Relaxed surfaces of Mg2SnSiAs4 (I-4)

Miller indices refer to the conventional cell with roughly a = 6.0 Å, c = 11.5 Å. A slab's termination, or an adsorbate's site, needn't be the most stable one. Unless it was free, the lattice is the bulk crystal's, which may come from another functional.

A (100) slab (12 As, 6 Mg, 3 Si and 3 Sn atoms), relaxed in r2SCAN+rVV10:
24
Lattice="5.98 0 0 0 11.2885 0 0 0 23.0751" pbc="T T F"
As 1.832 3.375 7.025
As 3.946 1.933 7.171
Sn 2.609 11.198 8.414
Si 0.016 2.741 8.595
Mg 2.667 5.162 8.681
Mg 0.51 9.233 8.941
As 4.694 4.261 9.904
As 1.665 7.184 10.05
As 1.299 1.455 10.078
As 4.27 9.84 10.097
Mg 2.99 2.839 11.538
Sn 0 5.81 11.538
Si 2.99 8.455 11.538
Mg 0 11.201 11.538
As 4.681 1.455 12.997
As 4.315 7.184 13.026
As 1.711 9.84 12.978
As 1.286 4.261 13.171
Mg 5.47 9.233 14.134
Mg 3.313 5.162 14.394
Si 5.965 2.741 14.48
Sn 3.371 11.198 14.661
As 2.034 1.933 15.904
As 4.148 3.375 16.05

A (100) slab with CO added as an adsorbate (24 As, 1 C, 12 Mg, 1 O, 6 Si and 6 Sn atoms), relaxed in r2SCAN+rVV10 with the first 28 atoms held:
50
Lattice="-11.9601 0 0 -5.98 -11.2885 0 0 0 23.0751" pbc="T T F"
As -16.108 -7.913 5.775
As -10.128 -7.913 5.775
As -13.994 -9.356 5.921
As -8.014 -9.356 5.921
Sn -9.351 -0.091 7.164
Sn -3.371 -0.091 7.164
Si -11.945 -8.548 7.345
Si -5.965 -8.548 7.345
Mg -9.293 -6.126 7.431
Mg -3.313 -6.126 7.431
Mg -11.45 -2.055 7.691
Mg -5.47 -2.055 7.691
As -13.246 -7.027 8.654
As -7.266 -7.027 8.654
As -16.641 -9.833 8.828
As -10.661 -9.833 8.828
As -10.295 -4.104 8.8
As -4.315 -4.104 8.8
As -7.691 -1.448 8.847
As -1.711 -1.448 8.847
Mg -14.95 -8.449 10.288
Mg -8.97 -8.449 10.288
Sn -11.96 -5.479 10.288
Sn -5.98 -5.479 10.288
Si -8.97 -2.833 10.288
Si -2.99 -2.833 10.288
Mg -11.96 -0.087 10.288
Mg -5.98 -0.087 10.288
As -13.453 -9.965 11.718
As -7.194 -9.723 11.715
As -10.301 -1.49 11.684
As -4.151 -1.375 11.748
As -13.655 -4.162 11.751
As -7.503 -3.911 11.813
As -4.636 -6.983 11.881
As -10.728 -7.072 11.992
Mg -12.323 -2.326 12.914
Mg -8.611 -6.017 13.016
Si -12.264 -8.571 13.137
Si -5.928 -8.446 13.2
Mg -14.681 -6.065 13.204
Mg -6.268 -1.281 13.236
Sn -2.226 -0.222 13.284
Sn -8.831 -0.121 13.477
C -10.997 -9.805 14.016
O -11.427 -10.972 14.176
As -16.038 -9.313 14.651
As -13.918 -7.918 14.808
As -7.611 -7.676 14.753
As -9.222 -9.606 14.93

A (100) slab with CO added as an adsorbate (24 As, 1 C, 12 Mg, 1 O, 6 Si and 6 Sn atoms), relaxed in r2SCAN+rVV10 with the first 28 atoms held:
50
Lattice="-11.9601 0 0 -5.98 -11.2885 0 0 0 23.0751" pbc="T T F"
As -16.108 -7.913 5.775
As -10.128 -7.913 5.775
As -13.994 -9.356 5.921
As -8.014 -9.356 5.921
Sn -9.351 -0.091 7.164
Sn -3.371 -0.091 7.164
Si -11.945 -8.548 7.345
Si -5.965 -8.548 7.345
Mg -9.293 -6.126 7.431
Mg -3.313 -6.126 7.431
Mg -11.45 -2.055 7.691
Mg -5.47 -2.055 7.691
As -13.246 -7.027 8.654
As -7.266 -7.027 8.654
As -16.641 -9.833 8.828
As -10.661 -9.833 8.828
As -10.295 -4.104 8.8
As -4.315 -4.104 8.8
As -7.691 -1.448 8.847
As -1.711 -1.448 8.847
Mg -14.95 -8.449 10.288
Mg -8.97 -8.449 10.288
Sn -11.96 -5.479 10.288
Sn -5.98 -5.479 10.288
Si -8.97 -2.833 10.288
Si -2.99 -2.833 10.288
Mg -11.96 -0.087 10.288
Mg -5.98 -0.087 10.288
As -13.245 -9.808 11.731
As -4.278 -1.455 11.723
As -10.244 -1.445 11.728
As -7.289 -9.846 11.752
As -13.626 -4.103 11.774
As -7.627 -4.084 11.781
As -10.664 -7.013 11.916
As -4.687 -7.049 11.896
Mg -12.474 -2.045 12.869
Mg -6.47 -2.087 13.025
Mg -8.638 -6.108 13.136
Si -11.986 -8.511 13.222
Si -5.997 -8.547 13.222
Mg -14.778 -5.981 13.257
Sn -8.568 -0.076 13.378
Sn -2.628 -0.089 13.422
C -5.021 -3.468 14.066
O -4.206 -4.244 14.267
As -15.898 -9.347 14.639
As -9.942 -9.334 14.647
As -13.816 -7.864 14.77
As -7.812 -7.9 14.791

A (100) slab with CO added as an adsorbate (24 As, 1 C, 12 Mg, 1 O, 6 Si and 6 Sn atoms), relaxed in r2SCAN+rVV10 with the first 28 atoms held:
50
Lattice="-11.9601 0 0 -5.98 -11.2885 0 0 0 23.0751" pbc="T T F"
As -16.108 -7.913 5.775
As -10.128 -7.913 5.775
As -13.994 -9.356 5.921
As -8.014 -9.356 5.921
Sn -9.351 -0.091 7.164
Sn -3.371 -0.091 7.164
Si -11.945 -8.548 7.345
Si -5.965 -8.548 7.345
Mg -9.293 -6.126 7.431
Mg -3.313 -6.126 7.431
Mg -11.45 -2.055 7.691
Mg -5.47 -2.055 7.691
As -13.246 -7.027 8.654
As -7.266 -7.027 8.654
As -16.641 -9.833 8.828
As -10.661 -9.833 8.828
As -10.295 -4.104 8.8
As -4.315 -4.104 8.8
As -7.691 -1.448 8.847
As -1.711 -1.448 8.847
Mg -14.95 -8.449 10.288
Mg -8.97 -8.449 10.288
Sn -11.96 -5.479 10.288
Sn -5.98 -5.479 10.288
Si -8.97 -2.833 10.288
Si -2.99 -2.833 10.288
Mg -11.96 -0.087 10.288
Mg -5.98 -0.087 10.288
As -7.33 -9.855 11.701
As -4.273 -1.453 11.737
As -10.236 -1.448 11.711
As -13.227 -9.765 11.818
As -10.535 -7 11.824
As -13.665 -4.121 11.769
As -7.626 -4.083 11.771
As -4.676 -7.025 11.951
Mg -12.431 -2.129 12.878
Mg -6.479 -2.061 12.901
Si -11.688 -8.565 13.149
Mg -8.599 -6.091 13.148
Si -6.061 -8.587 13.174
Mg -14.78 -5.952 13.394
Sn -8.589 -0.104 13.403
Sn -2.564 -0.141 13.392
C -13.046 -7.55 14.093
O -12.901 -6.285 14.082
As -16.342 -9.766 14.61
As -9.849 -9.398 14.66
As -7.797 -7.904 14.781
As -14.709 -7.97 15.104

A (100) slab with CO added as an adsorbate (24 As, 1 C, 12 Mg, 1 O, 6 Si and 6 Sn atoms), relaxed in r2SCAN+rVV10 with the first 28 atoms held:
50
Lattice="-11.9601 0 0 -5.98 -11.2885 0 0 0 23.0751" pbc="T T F"
As -16.108 -7.913 5.775
As -10.128 -7.913 5.775
As -13.994 -9.356 5.921
As -8.014 -9.356 5.921
Sn -9.351 -0.091 7.164
Sn -3.371 -0.091 7.164
Si -11.945 -8.548 7.345
Si -5.965 -8.548 7.345
Mg -9.293 -6.126 7.431
Mg -3.313 -6.126 7.431
Mg -11.45 -2.055 7.691
Mg -5.47 -2.055 7.691
As -13.246 -7.027 8.654
As -7.266 -7.027 8.654
As -16.641 -9.833 8.828
As -10.661 -9.833 8.828
As -10.295 -4.104 8.8
As -4.315 -4.104 8.8
As -7.691 -1.448 8.847
As -1.711 -1.448 8.847
Mg -14.95 -8.449 10.288
Mg -8.97 -8.449 10.288
Sn -11.96 -5.479 10.288
Sn -5.98 -5.479 10.288
Si -8.97 -2.833 10.288
Si -2.99 -2.833 10.288
Mg -11.96 -0.087 10.288
Mg -5.98 -0.087 10.288
As -13.244 -9.811 11.731
As -7.275 -9.826 11.745
As -10.249 -1.45 11.725
As -4.266 -1.438 11.709
As -13.626 -4.107 11.777
As -7.641 -4.102 11.779
As -10.669 -7.022 11.924
As -4.692 -7.024 11.925
Mg -12.464 -2.064 12.884
Mg -6.403 -2.153 12.968
Mg -14.612 -6.142 13.139
Mg -8.631 -6.135 13.135
Si -5.987 -8.551 13.233
Si -11.968 -8.543 13.232
Sn -8.564 -0.093 13.371
Sn -2.605 -0.094 13.395
As -15.895 -9.373 14.638
As -9.922 -9.364 14.649
As -13.785 -7.92 14.808
As -7.805 -7.916 14.804
C -6.069 -2.327 15.193
O -5.97 -2.231 16.311

A (100) slab (24 As, 12 Mg, 6 Si and 6 Sn atoms), relaxed in r2SCAN+rVV10 with the first 28 atoms held:
48
Lattice="-11.9601 0 0 -5.98 -11.2885 0 0 0 23.0751" pbc="T T F"
As -16.108 -7.913 5.775
As -10.128 -7.913 5.775
As -13.994 -9.356 5.921
As -8.014 -9.356 5.921
Sn -9.351 -0.091 7.164
Sn -3.371 -0.091 7.164
Si -11.945 -8.548 7.345
Si -5.965 -8.548 7.345
Mg -9.293 -6.126 7.431
Mg -3.313 -6.126 7.431
Mg -11.45 -2.055 7.691
Mg -5.47 -2.055 7.691
As -13.246 -7.027 8.654
As -7.266 -7.027 8.654
As -16.641 -9.833 8.828
As -10.661 -9.833 8.828
As -10.295 -4.104 8.8
As -4.315 -4.104 8.8
As -7.691 -1.448 8.847
As -1.711 -1.448 8.847
Mg -14.95 -8.449 10.288
Mg -8.97 -8.449 10.288
Sn -11.96 -5.479 10.288
Sn -5.98 -5.479 10.288
Si -8.97 -2.833 10.288
Si -2.99 -2.833 10.288
Mg -11.96 -0.087 10.288
Mg -5.98 -0.087 10.288
As -13.26 -9.83 11.743
As -7.275 -9.823 11.743
As -10.25 -1.449 11.727
As -4.271 -1.45 11.728
As -13.624 -4.104 11.775
As -7.645 -4.106 11.776
As -10.673 -7.028 11.922
As -4.693 -7.026 11.922
Mg -12.467 -2.06 12.887
Mg -6.488 -2.062 12.885
Mg -14.624 -6.126 13.141
Mg -8.644 -6.13 13.146
Si -11.974 -8.549 13.23
Si -5.994 -8.545 13.234
Sn -8.585 -0.092 13.404
Sn -2.607 -0.084 13.4
As -15.904 -9.359 14.651
As -9.922 -9.357 14.655
As -13.791 -7.911 14.8
As -7.808 -7.91 14.807
